Relaxed structures from a DFT study of the etch step (*Si)3SiCl + HCl(g) → (*Si)2SiCl2 + *SiH (HCl breaking the Si-Si back bond) on Si(111), with one Cl on each top Si atom

They can include metastable forms and reference structures, such as a clean host or a free molecule. Learned potentials proposed many of the starting structures, and made any amorphous part.

A slab (Cl10H10Si54), relaxed in r2SCAN+rVV10 with the first 27 atoms held:
74
Lattice="11.531 0 0 -5.7655 9.9861 0 0 0 27.5" pbc="T T F"
H 1.921 1.11 6
H 5.765 1.11 6
H 9.609 1.11 6
H 0 4.439 6
H 3.843 4.439 6
H 7.687 4.439 6
H -1.922 7.767 6
H 1.921 7.767 6
H 5.765 7.767 6
Si 1.922 1.11 7.495
Si 5.765 1.11 7.495
Si 9.609 1.11 7.495
Si 0 4.438 7.495
Si 3.844 4.438 7.495
Si 7.687 4.438 7.495
Si -1.922 7.767 7.495
Si 1.922 7.767 7.495
Si 5.766 7.767 7.495
Si 0 0 8.28
Si 3.844 0 8.28
Si 7.687 0 8.28
Si -1.922 3.329 8.28
Si 1.922 3.329 8.28
Si 5.766 3.329 8.28
Si -3.844 6.657 8.28
Si 0 6.657 8.28
Si 3.844 6.657 8.28
Si 0 0 10.629
Si 3.844 -0.001 10.628
Si 7.688 0 10.629
Si -1.921 3.328 10.629
Si 1.922 3.328 10.628
Si 5.766 3.329 10.628
Si -3.843 6.658 10.629
Si 0 6.657 10.628
Si 3.844 6.658 10.628
Si 0.001 2.218 11.416
Si 3.844 2.219 11.414
Si 7.688 2.219 11.414
Si -1.921 5.548 11.414
Si 1.923 5.548 11.414
Si 5.766 5.547 11.414
Si -3.843 8.876 11.416
Si 0.001 8.876 11.414
Si 3.845 8.876 11.416
Si 0.001 2.218 13.772
Si 3.843 2.218 13.769
Si 7.69 2.217 13.77
Si -1.919 5.548 13.769
Si 1.92 5.548 13.769
Si 5.765 5.549 13.77
Si -3.843 8.876 13.772
Si 0.001 8.874 13.769
Si 3.844 8.876 13.772
Si 1.923 1.109 14.544
Si 5.766 1.108 14.535
Si 9.611 1.108 14.544
Si 0.001 4.436 14.543
Si 3.844 4.438 14.535
Si 7.689 4.438 14.533
Si -1.921 7.767 14.543
Si 1.923 7.766 14.543
Si 5.767 7.767 14.544
Cl 1.929 1.112 16.604
Cl 5.767 1.099 16.601
Cl 9.607 1.111 16.605
Cl 0.003 4.438 16.603
Cl 3.839 4.441 16.6
Cl 7.704 4.446 16.601
Cl -1.919 7.767 16.603
Cl 1.924 7.765 16.603
Cl 5.768 7.76 16.604
H 5.855 3.358 18.321
Cl 5.729 3.314 19.597

A slab (Cl10H10Si54), relaxed in r2SCAN+rVV10 with the first 27 atoms held:
74
Lattice="11.531 0 0 -5.7655 9.9861 0 0 0 27.5" pbc="T T F"
H 1.921 1.11 6
H 5.765 1.11 6
H 9.609 1.11 6
H 0 4.439 6
H 3.843 4.439 6
H 7.687 4.439 6
H -1.922 7.767 6
H 1.921 7.767 6
H 5.765 7.767 6
Si 1.922 1.11 7.495
Si 5.765 1.11 7.495
Si 9.609 1.11 7.495
Si 0 4.438 7.495
Si 3.844 4.438 7.495
Si 7.687 4.438 7.495
Si -1.922 7.767 7.495
Si 1.922 7.767 7.495
Si 5.766 7.767 7.495
Si 0 0 8.28
Si 3.844 0 8.28
Si 7.687 0 8.28
Si -1.922 3.329 8.28
Si 1.922 3.329 8.28
Si 5.766 3.329 8.28
Si -3.844 6.657 8.28
Si 0 6.657 8.28
Si 3.844 6.657 8.28
Si 0 -0.001 10.628
Si 3.844 -0.001 10.628
Si 7.688 0 10.629
Si -1.922 3.328 10.628
Si 1.922 3.329 10.628
Si 5.766 3.328 10.628
Si -3.843 6.657 10.628
Si 0 6.658 10.629
Si 3.844 6.658 10.629
Si 0.001 2.219 11.414
Si 3.845 2.219 11.414
Si 7.688 2.218 11.416
Si -1.921 5.547 11.414
Si 1.923 5.547 11.415
Si 5.767 5.547 11.414
Si -3.843 8.876 11.415
Si 0.001 8.876 11.416
Si 3.844 8.876 11.416
Si -0.001 2.217 13.769
Si 3.846 2.217 13.769
Si 7.688 2.218 13.772
Si -1.923 5.549 13.769
Si 1.922 5.549 13.77
Si 5.768 5.549 13.769
Si -3.843 8.874 13.769
Si 0.001 8.876 13.772
Si 3.844 8.876 13.772
Si 1.923 1.108 14.535
Si 5.767 1.108 14.544
Si 9.61 1.108 14.543
Si 0 4.438 14.534
Si 3.846 4.438 14.534
Si 7.688 4.437 14.543
Si -1.92 7.767 14.543
Si 1.923 7.767 14.544
Si 5.766 7.767 14.543
Cl 1.924 1.099 16.601
Cl 5.762 1.111 16.604
Cl 9.616 1.11 16.604
Cl -0.011 4.442 16.6
Cl 3.856 4.442 16.6
Cl 7.689 4.437 16.603
Cl -1.92 7.766 16.603
Cl 1.924 7.762 16.605
Cl 5.768 7.767 16.603
H 1.923 3.343 18.303
Cl 1.898 3.339 19.585

A slab (Cl10H10Si54), relaxed in r2SCAN+rVV10 with the first 27 atoms held:
74
Lattice="11.531 0 0 -5.7655 9.9861 0 0 0 27.5" pbc="T T F"
H 1.921 1.11 6
H 5.765 1.11 6
H 9.609 1.11 6
H 0 4.439 6
H 3.843 4.439 6
H 7.687 4.439 6
H -1.922 7.767 6
H 1.921 7.767 6
H 5.765 7.767 6
Si 1.922 1.11 7.495
Si 5.765 1.11 7.495
Si 9.609 1.11 7.495
Si 0 4.438 7.495
Si 3.844 4.438 7.495
Si 7.687 4.438 7.495
Si -1.922 7.767 7.495
Si 1.922 7.767 7.495
Si 5.766 7.767 7.495
Si 0 0 8.28
Si 3.844 0 8.28
Si 7.687 0 8.28
Si -1.922 3.329 8.28
Si 1.922 3.329 8.28
Si 5.766 3.329 8.28
Si -3.844 6.657 8.28
Si 0 6.657 8.28
Si 3.844 6.657 8.28
Si 0.001 0.001 10.628
Si 7.688 0 10.628
Si -1.922 3.329 10.629
Si 1.922 3.329 10.629
Si 5.766 3.328 10.629
Si -3.843 6.657 10.628
Si 0 6.657 10.629
Si 3.844 6.658 10.628
Si -1.922 9.985 10.628
Si 0.001 2.219 11.416
Si 3.845 2.218 11.414
Si 7.689 2.219 11.416
Si -1.921 5.547 11.416
Si 1.923 5.547 11.415
Si 5.766 5.548 11.414
Si -3.843 8.876 11.415
Si 0.001 8.876 11.415
Si 3.844 8.877 11.414
Si 0 2.219 13.771
Si 3.845 2.216 13.768
Si 7.688 2.219 13.772
Si -1.921 5.548 13.772
Si 1.921 5.547 13.77
Si 5.768 5.548 13.77
Si -3.842 8.877 13.77
Si -0.001 8.877 13.77
Si 3.844 8.878 13.769
Si 1.922 1.109 14.542
Si 5.768 1.109 14.543
Si 9.61 1.11 14.543
Si 0 4.437 14.543
Si 3.846 4.436 14.532
Si 7.689 4.438 14.544
Si -1.92 7.766 14.543
Si 1.923 7.767 14.538
Si 5.767 7.767 14.537
Cl 1.922 1.106 16.603
Cl 5.77 1.106 16.603
Cl 9.612 1.106 16.603
Cl 0.003 4.439 16.604
Cl 3.847 4.411 16.599
Cl 7.685 4.441 16.604
Cl -1.92 7.767 16.603
Cl 1.921 7.772 16.603
Cl 5.77 7.77 16.602
H 3.874 6.573 18.262
Cl 3.893 6.662 19.541

A slab (Cl10H10Si54), relaxed in r2SCAN+rVV10 with the first 27 atoms held:
74
Lattice="11.531 0 0 -5.7655 9.9861 0 0 0 27.5" pbc="T T F"
H 1.922 1.11 6
H 5.765 1.11 6
H 9.609 1.11 6
H 0 4.438 6
H 3.843 4.438 6
H 7.687 4.438 6
H -1.922 7.767 6
H 1.922 7.767 6
H 5.765 7.767 6
Si 1.922 1.11 7.495
Si 5.766 1.11 7.495
Si 9.609 1.11 7.495
Si 0 4.438 7.495
Si 3.844 4.438 7.495
Si 7.687 4.438 7.495
Si -1.922 7.767 7.495
Si 1.922 7.767 7.495
Si 5.766 7.767 7.495
Si 0 0 8.28
Si 3.844 0 8.28
Si 7.687 0 8.28
Si -1.922 3.329 8.28
Si 1.922 3.329 8.28
Si 5.766 3.329 8.28
Si -3.844 6.658 8.28
Si 0 6.658 8.28
Si 3.844 6.658 8.28
Si 3.835 0.036 10.644
Si 7.702 0.006 10.631
Si 1.93 3.34 10.638
Si 5.776 3.323 10.649
Si 9.612 3.313 10.631
Si 3.838 6.645 10.638
Si 7.652 6.647 10.644
Si -0.045 6.684 10.57
Si -5.755 9.98 10.624
Si 1.85 5.59 11.33
Si 0.015 2.21 11.41
Si -1.926 5.547 11.355
Si -3.837 8.873 11.422
Si -0.002 8.881 11.355
Si 3.86 8.868 11.409
Si 7.695 2.215 11.464
Si 3.857 2.254 11.497
Si 5.742 5.519 11.497
H 3.168 4.828 13.693
Si -1.833 5.537 13.678
Si 1.866 5.58 13.656
Si 0.055 8.805 13.678
Si 0.054 2.178 13.762
Si 7.728 2.195 13.843
Si -3.801 8.852 13.779
Si 3.907 8.851 13.762
Si 3.927 2.168 13.89
Si 5.851 5.501 13.89
Si 0.037 4.393 14.505
Si 7.851 4.449 14.55
Si -1.866 7.734 14.503
Si 1.981 7.757 14.504
Si 5.837 0.962 14.551
Si 1.97 1.079 14.581
Si 9.666 1.077 14.554
Si 5.816 7.74 14.581
Si 4.401 4.116 15.158
Cl 2.952 4.953 16.351
Cl 5.823 0.48 16.554
Cl 1.939 1.096 16.643
Cl 9.662 1.079 16.617
Cl -0.077 4.367 16.559
Cl 8.26 4.703 16.553
Cl -1.886 7.746 16.56
Cl 5.786 7.76 16.643
Cl 1.947 7.869 16.559
Cl 5.518 3.472 16.765
